Relaxed crystal structures

RbMoO2(AsO4) (Fddd), relaxed in r2SCAN:
{"group": "Fddd", "origin": 2, "cell": {"a": 11.111, "b": 12.82, "c": 16.317}, "sites": [["Rb", "16e", 0.3248, 0.125, 0.125], ["Mo", "16f", 0.125, 0.4033, 0.125], ["As", "16g", 0.125, 0.125, 0.496], ["O", "32h", 0.0289, 0.0623, 0.4301], ["O", "32h", 0.0525, 0.0345, 0.7005], ["O", "32h", 0.0729, 0.3186, 0.1972]]}

CsMoO2(PO4) (Fddd), relaxed in r2SCAN:
{"group": "Fddd", "origin": 2, "cell": {"a": 10.998, "b": 12.79, "c": 16.164}, "sites": [["Cs", "16e", 0.3169, 0.125, 0.125], ["Mo", "16f", 0.125, 0.4079, 0.125], ["P", "16g", 0.125, 0.125, 0.4955], ["O", "32h", 0.0297, 0.0729, 0.4375], ["O", "32h", 0.0653, 0.0394, 0.7032], ["O", "32h", 0.0617, 0.3233, 0.1939]]}

KMoO2(PO4) (Fddd), relaxed in r2SCAN:
{"group": "Fddd", "origin": 2, "cell": {"a": 11.142, "b": 12.369, "c": 15.504}, "sites": [["K", "16e", 0.3444, 0.125, 0.125], ["Mo", "16f", 0.125, 0.4029, 0.125], ["P", "16g", 0.125, 0.125, 0.4908], ["O", "32h", 0.0337, 0.0683, 0.4294], ["O", "32h", 0.0627, 0.0387, 0.7061], ["O", "32h", 0.0781, 0.3158, 0.2027]]}

MgMoO4·H2O (Fddd), relaxed in r2SCAN:
{"group": "Fddd", "origin": 1, "cell": {"a": 12.267, "b": 11.851, "c": 15.933}, "sites": [["O", "16e", 0.1207, 0, 0], ["Mg", "16f", 0, 0.1504, 0], ["Mo", "16g", 0, 0, 0.1909], ["O", "32h", 0.004, 0.1226, 0.1268], ["O", "32h", 0.1317, 0.2498, -0.0029], ["H", "32h", 0.169, 0.0185, 0.0469]]}

NaMoO2(PO4) (Fddd), relaxed in r2SCAN:
{"group": "Fddd", "origin": 2, "cell": {"a": 11.637, "b": 12.432, "c": 14.466}, "sites": [["Na", "16e", 0.403, 0.125, 0.125], ["Mo", "16f", 0.125, 0.4043, 0.125], ["P", "16g", 0.125, 0.125, 0.4829], ["O", "32h", 0.0364, 0.0673, 0.4194], ["O", "32h", 0.0659, 0.04, 0.7088], ["O", "32h", 0.0971, 0.3206, 0.2149]]}

ZnMoO4·H2O (Fddd), relaxed in r2SCAN:
{"group": "Fddd", "origin": 1, "cell": {"a": 12.17, "b": 12.54, "c": 15.65}, "sites": [["O", "16e", 0.1403, 0, 0], ["Zn", "16f", 0, 0.1554, 0], ["Mo", "16g", 0, 0, 0.1859], ["O", "32h", 0.0012, 0.1172, 0.122], ["O", "32h", 0.1314, 0.2484, 0], ["H", "32h", 0.1884, 0.0226, 0.0462]]}

LiMoO2(PO4) (Fddd), relaxed in r2SCAN:
{"group": "Fddd", "origin": 2, "cell": {"a": 11.542, "b": 12.324, "c": 14.369}, "sites": [["Li", "16e", 0.4385, 0.125, 0.125], ["Mo", "16f", 0.125, 0.407, 0.125], ["P", "16g", 0.125, 0.125, 0.4823], ["O", "32h", 0.0391, 0.0613, 0.4195], ["O", "32h", 0.0596, 0.045, 0.7067], ["O", "32h", 0.0994, 0.3237, 0.2162]]}
